Relaxed surfaces of Ho2SiNi (Amm2)

Miller indices refer to the conventional cell with roughly a = 4.1 Å, b = 3.8 Å, c = 10.7 Å. A slab's termination, or an adsorbate's site, needn't be the most stable one. Unless it was free, the lattice is the bulk crystal's, which may come from another functional.

A (001) slab (6 Ho, 3 Ni and 3 Si atoms), relaxed in r2SCAN with the first 4 atoms held:
12
Lattice="3.9263 0 0 0 4.0173 0 0 0 28.7729" pbc="T T F"
Ho 1.963 0 12.921
Ni 0 2.009 13.687
Si 0 0 15.1
Ho 1.963 2.009 15.852
Ho 0 0 7.684
Ni 1.963 2.009 8.541
Si 1.963 0 9.823
Ho 0 2.009 10.586
Ho 0 0 18.174
Ni 1.963 2.009 18.977
Si 1.963 0 20.349
Ho 0 2.009 21.013
